Relaxed structures from a DFT study of AlEt3 adsorbed on Si(111), with one CH3 on each top Si atom

They can include metastable forms and reference structures, such as a clean host or a free molecule. Learned potentials proposed many of the starting structures, and made any amorphous part.

A slab (AlC15H51Si54), relaxed in r2SCAN+rVV10 with the first 27 atoms held:
121
Lattice="11.531 0 0 -5.7655 9.9862 0 0 0 32" pbc="T T F"
H 1.919 1.111 5
H 5.762 1.111 5
H 9.606 1.111 5
H -0.003 4.44 5
H 3.841 4.44 5
H 7.684 4.44 5
H -1.925 7.769 5
H 1.919 7.769 5
H 5.762 7.769 5
Si 1.922 1.11 6.495
Si 5.766 1.11 6.495
Si 9.609 1.11 6.495
Si 0 4.438 6.495
Si 3.844 4.438 6.495
Si 7.687 4.438 6.495
Si -1.922 7.767 6.495
Si 1.922 7.767 6.495
Si 5.766 7.767 6.495
Si 0 0 7.28
Si 3.844 0 7.28
Si 7.687 0 7.28
Si -1.922 3.329 7.28
Si 1.922 3.329 7.28
Si 5.766 3.329 7.28
Si -3.844 6.657 7.28
Si 0 6.657 7.28
Si 3.844 6.657 7.28
Si 3.843 0 9.629
Si 7.686 0 9.63
Si -1.921 3.33 9.628
Si 1.922 3.329 9.628
Si 5.766 3.329 9.628
Si -3.845 6.657 9.629
Si 0 6.657 9.629
Si 3.844 6.659 9.628
Si 5.765 9.984 9.629
Si 0 2.217 10.41
Si 3.845 2.22 10.412
Si 7.69 2.22 10.413
Si -1.922 5.55 10.415
Si 1.924 5.549 10.412
Si 5.765 5.547 10.413
Si -3.842 8.875 10.416
Si -0.001 8.875 10.417
Si 3.842 8.877 10.417
Si -0.002 2.214 12.758
Si 3.844 2.22 12.76
Si 7.691 2.219 12.762
Si -1.922 5.546 12.766
Si 1.924 5.547 12.761
Si 5.763 5.545 12.762
Si -3.846 8.874 12.767
Si 0.001 8.876 12.769
Si 3.84 8.877 12.768
Si 1.922 1.11 13.548
Si 5.768 1.113 13.548
Si 0.004 4.432 13.541
Si 9.61 1.109 13.561
Si 3.843 4.436 13.558
Si 7.686 4.438 13.553
Si -1.922 7.765 13.56
Si 1.921 7.763 13.561
Si 5.761 7.763 13.552
C 5.782 1.115 15.45
C 0.014 4.439 15.442
C 1.933 1.108 15.452
C 9.62 1.119 15.467
C 3.845 4.434 15.464
C 7.689 4.445 15.459
C -1.926 7.768 15.481
C 1.916 7.763 15.469
C 5.759 7.764 15.455
H 2.547 0.288 15.829
H 6.418 0.316 15.832
H 2.342 2.04 15.848
H 6.162 2.06 15.842
H 0.618 3.623 15.842
H -0.994 4.335 15.845
H 0.429 5.376 15.818
H 8.097 5.383 15.843
H 4.749 7.639 15.849
H 6.153 8.704 15.845
H 10.229 0.303 15.86
H 0.926 0.985 15.855
H 4.779 0.968 15.854
H 8.61 1.004 15.865
H 10.026 2.056 15.852
H 4.443 3.609 15.855
H 8.299 3.63 15.852
H 2.832 4.329 15.856
H 6.68 4.332 15.858
H 4.261 5.365 15.855
H -1.333 6.929 15.858
H 2.518 6.942 15.863
H 6.375 6.954 15.852
H 0.902 7.65 15.857
H -2.947 7.676 15.858
H -1.497 8.7 15.858
H 2.322 8.697 15.862
H -4.281 9.346 17.839
H 3.632 0.762 17.933
H -2.12 4.583 17.895
H 0.008 9.3 17.864
H 0.092 5.935 17.965
H 7.556 6.78 17.996
H 5.003 1.518 18.736
Al -1.692 7.621 18.666
H 5.964 8.551 18.738
C -4.492 8.756 18.734
C -0.681 9.309 18.719
C 4.329 0.656 18.768
H -0.836 3.759 18.772
C -1.467 4.653 18.768
C -0.654 5.954 18.77
C -3.65 7.476 18.783
H -2.119 4.592 19.643
H -0.012 9.236 19.589
H -4.282 9.404 19.587
H 3.734 0.744 19.679
H -0.047 6.008 19.685
H -3.868 6.927 19.712

A slab (AlC15H51Si54), relaxed in r2SCAN+rVV10 with the first 27 atoms held:
121
Lattice="11.531 0 0 -5.7655 9.9862 0 0 0 32" pbc="T T F"
H 1.919 1.111 5
H 5.762 1.111 5
H 9.606 1.111 5
H -0.003 4.44 5
H 3.841 4.44 5
H 7.684 4.44 5
H -1.925 7.769 5
H 1.919 7.769 5
H 5.762 7.769 5
Si 1.922 1.11 6.495
Si 5.766 1.11 6.495
Si 9.609 1.11 6.495
Si 0 4.438 6.495
Si 3.844 4.438 6.495
Si 7.687 4.438 6.495
Si -1.922 7.767 6.495
Si 1.922 7.767 6.495
Si 5.766 7.767 6.495
Si 0 0 7.28
Si 3.844 0 7.28
Si 7.687 0 7.28
Si -1.922 3.329 7.28
Si 1.922 3.329 7.28
Si 5.766 3.329 7.28
Si -3.844 6.657 7.28
Si 0 6.657 7.28
Si 3.844 6.657 7.28
Si -0.001 0.001 9.629
Si 7.687 0 9.629
Si -1.923 3.329 9.628
Si 1.922 3.33 9.628
Si 5.763 3.33 9.629
Si -3.844 6.657 9.629
Si -0.001 6.658 9.628
Si 3.841 6.658 9.629
Si -1.923 9.985 9.629
Si 0.001 2.22 10.412
Si 3.843 2.218 10.412
Si 7.685 2.22 10.411
Si -1.922 5.547 10.414
Si 1.92 5.548 10.415
Si 5.764 5.55 10.415
Si -3.845 8.875 10.415
Si 0.001 8.876 10.415
Si 3.844 8.876 10.415
Si 0 2.22 12.761
Si 3.844 2.215 12.761
Si 7.682 2.219 12.759
Si -1.923 5.545 12.764
Si 1.918 5.546 12.764
Si 5.762 5.544 12.766
Si -3.841 8.875 12.767
Si 0.002 8.876 12.765
Si 3.84 8.878 12.767
Si 9.606 1.115 13.546
Si 3.839 4.432 13.55
Si 1.921 1.109 13.553
Si 5.765 1.108 13.558
Si -0.002 4.437 13.56
Si 7.685 4.436 13.552
Si -1.918 7.764 13.554
Si 1.922 7.763 13.56
Si 5.765 7.766 13.553
C 9.611 1.128 15.447
C 1.92 1.103 15.458
C 5.768 1.114 15.463
C -0.002 4.439 15.466
C 3.839 4.436 15.452
C 7.68 4.451 15.457
C -1.917 7.766 15.457
C 1.93 7.77 15.466
C 5.759 7.773 15.475
H 2.528 0.285 15.848
H 10.235 0.324 15.84
H 0.906 0.982 15.842
H 8.605 0.992 15.849
H 10.002 2.069 15.835
H 2.829 4.324 15.848
H 6.666 4.348 15.849
H 4.245 5.371 15.839
H 8.092 5.389 15.831
H -2.928 7.646 15.849
H 4.737 7.638 15.839
H 2.333 8.71 15.848
H 6.149 8.727 15.842
H 6.377 0.298 15.857
H 4.757 0.998 15.857
H 2.318 2.037 15.858
H 6.173 2.051 15.851
H 0.591 3.612 15.86
H 4.447 3.622 15.852
H 8.282 3.637 15.864
H -1.016 4.34 15.858
H 0.418 5.369 15.855
H -1.311 6.949 15.853
H 2.542 6.957 15.861
H 6.385 6.962 15.857
H 0.921 7.652 15.864
H -1.517 8.702 15.852
H 3.693 9.318 17.804
H -0.063 0.961 17.95
H -3.21 6.228 17.908
H -3.611 8.786 17.871
H 5.582 5.264 18.077
H 3.951 5.893 18.161
Al 5.643 7.815 18.482
C 4.946 5.98 18.611
C 4.398 9.329 18.645
C -3.956 8.135 18.686
C 10.802 0.73 18.786
H 10.06 1.534 18.835
C -3.073 6.884 18.772
H -2.006 7.121 18.829
H 3.764 9.126 19.52
H -3.815 8.749 19.586
H -0.12 0.797 19.691
H -3.318 6.285 19.652
C 4.864 5.576 20.097
H 4.484 4.56 20.233
H 5.844 5.614 20.583
H 4.202 6.239 20.66
